Relaxed structures: ZnTe/In0.125Al0.875As0.125P0.0625Sb0.8125 on GaAs0.125Sb0.875(110)

Each layer is strained to the substrate's lattice, and an alloy is one quasirandom cell.

Bulk ZnTe, strained in its (110) plane (ZnTe), relaxed in r2SCAN+rVV10:
{"group": "Imm2", "cell": {"a": 4.279, "b": 4.322, "c": 6.052}, "sites": [["Te", "2a", 0, 0, 0.2492], ["Zn", "2b", 0, 0.5, 0.0008]]}

Bulk In0.125Al0.875As0.125P0.0625Sb0.8125, strained in its (110) plane (14 Al, 2 As, 2 In, 1 P and 13 Sb atoms), relaxed in r2SCAN+rVV10:
32
Lattice="8.5588 0 0 0 12.104 0 0 0 8.68" pbc="T T T"
P 2.131 4.58 1.017
Sb 6.438 4.516 1.102
Al 0.148 5.94 1.064
Al 4.139 5.93 1.075
As 2.119 10.637 1.105
Sb 6.419 10.626 1.092
Al 4.172 12.009 1.081
Al 0.082 12.099 1.17
In 2.075 3.05 3.121
Sb 0.044 7.615 3.109
Al 2.154 9.193 3.136
Sb 4.332 1.426 3.215
As 8.528 1.435 3.209
Al 6.527 2.894 3.207
Sb 4.228 7.539 3.2
Al 6.399 9.062 3.211
Al 0.016 0.106 5.329
Sb 6.358 4.425 5.395
Al 4.278 6.081 5.417
In 8.555 6.123 5.433
Sb 2.116 10.602 5.41
Sb 6.44 10.59 5.416
Al 4.263 0.02 5.45
Sb 2.204 4.498 5.506
Sb 0.047 1.51 7.633
Al 6.414 2.985 7.629
Sb 4.243 7.569 7.635
Al 6.416 9.095 7.634
Sb 4.226 1.505 7.659
Sb 0.035 7.641 7.733
Al 2.139 9.221 7.716
Al 2.138 3.141 7.772

A superlattice of the two layers (28 Al, 4 As, 4 In, 2 P, 26 Sb, 32 Te and 32 Zn atoms), relaxed in r2SCAN:
128
Lattice="8.5588 0 0 0 12.104 0 0 0 34.6467" pbc="T T T"
Zn 0.006 0.023 0.996
Zn 4.284 6.086 1.014
Zn 4.281 0.027 1.081
Te 2.147 4.505 1.111
Te 6.42 4.51 1.107
Zn 0.005 6.065 1.095
Te 2.152 10.569 1.113
Te 6.414 10.586 1.148
Te 0.003 1.447 3.24
Te 4.278 1.458 3.293
Zn 2.139 2.97 3.27
Zn 6.422 2.966 3.266
Te 0.002 7.497 3.308
Te 4.279 7.49 3.261
Zn 2.142 9.015 3.265
Zn 6.418 9.009 3.274
Te 2.139 4.48 5.432
Te 6.421 4.479 5.426
Zn 4.28 6.007 5.438
Te 2.14 10.533 5.424
Te 6.42 10.534 5.426
Zn 0.001 12.065 5.417
Zn 0 6.003 5.461
Zn 4.279 12.06 5.45
Te 0.002 1.451 7.596
Te 4.278 1.456 7.607
Zn 2.138 2.978 7.596
Zn 6.421 2.974 7.591
Te 0.001 7.509 7.61
Te 4.279 7.507 7.6
Zn 2.139 9.033 7.594
Zn 6.42 9.029 7.59
Te 6.42 10.542 9.747
Te 2.139 4.481 9.766
Te 6.42 4.48 9.754
Zn 4.28 6.009 9.769
Zn 8.558 6.008 9.766
Te 2.139 10.532 9.767
Zn 0.003 12.065 9.773
Zn 4.276 12.059 9.765
Te 4.283 1.454 11.922
Te 8.556 1.451 11.947
Zn 2.14 2.968 11.924
Zn 6.419 2.983 11.921
Te 4.289 7.521 11.925
Te 8.548 7.518 11.915
Zn 2.138 9.026 11.933
Zn 6.42 9.068 11.922
Zn 0.013 5.978 14.04
Te 2.144 4.465 14.089
Te 6.413 4.473 14.087
Zn 4.264 6.005 14.072
Te 2.143 10.517 14.113
Te 6.418 10.538 14.1
Zn 0.021 12.055 14.119
Zn 4.261 12.059 14.08
Te 4.22 1.516 16.222
Te 0.051 7.523 16.179
Te 4.229 7.525 16.25
Te 0.058 1.506 16.286
Zn 6.422 3.001 16.299
Zn 6.43 9.023 16.286
Zn 2.136 3.196 16.425
Zn 2.127 9.194 16.422
P 2.125 4.631 18.293
Al 0.14 5.961 18.328
Sb 6.427 10.624 18.303
Al 4.182 12.011 18.343
Sb 6.439 4.538 18.363
Al 4.141 5.929 18.397
As 2.112 10.676 18.379
Al 0.072 12.101 18.499
Sb 0.04 7.689 20.33
Sb 4.335 1.47 20.45
In 2.076 3.101 20.38
Al 2.156 9.259 20.407
As 8.522 1.489 20.484
Al 6.523 2.951 20.477
Sb 4.23 7.604 20.462
Al 6.395 9.135 20.467
Al 0.011 0.152 22.592
Al 4.261 0.066 22.693
Sb 6.354 4.476 22.663
Al 4.276 6.13 22.67
In 8.553 6.175 22.652
Sb 6.438 10.64 22.681
Sb 2.113 10.652 22.68
Sb 2.202 4.548 22.762
Sb 0.044 1.56 24.883
Sb 4.228 1.553 24.903
Al 6.413 3.036 24.892
Sb 4.243 7.616 24.886
Al 6.416 9.14 24.893
Al 2.138 3.185 25.023
Sb 0.032 7.68 24.972
Al 2.136 9.261 24.971
P 2.129 4.628 26.939
Sb 6.434 4.565 27.042
Al 0.147 5.985 26.993
Al 4.135 5.975 26.999
As 2.118 10.685 27.026
Sb 6.418 10.666 27.034
Al 4.172 12.056 27.008
Al 0.08 0.038 27.087
In 2.074 3.115 29.049
Sb 4.323 1.475 29.145
As 8.532 1.488 29.109
Al 6.525 2.931 29.133
Sb 0.055 7.647 29.055
Sb 4.218 7.579 29.122
Al 6.401 9.078 29.137
Al 2.152 9.244 29.05
Al 8.553 0.155 31.212
Sb 6.361 4.48 31.312
Al 4.293 6.128 31.343
Sb 6.445 10.632 31.32
Sb 2.112 10.665 31.309
Al 4.282 0.057 31.375
Sb 2.198 4.567 31.433
In 8.538 6.193 31.416
Sb 8.549 1.51 33.512
Al 2.15 3.003 33.549
Al 6.41 3.039 33.528
Al 2.149 9.137 33.501
Al 6.415 9.171 33.544
Sb 4.292 1.489 33.606
Sb 4.297 7.602 33.553
Sb 8.549 7.682 33.738
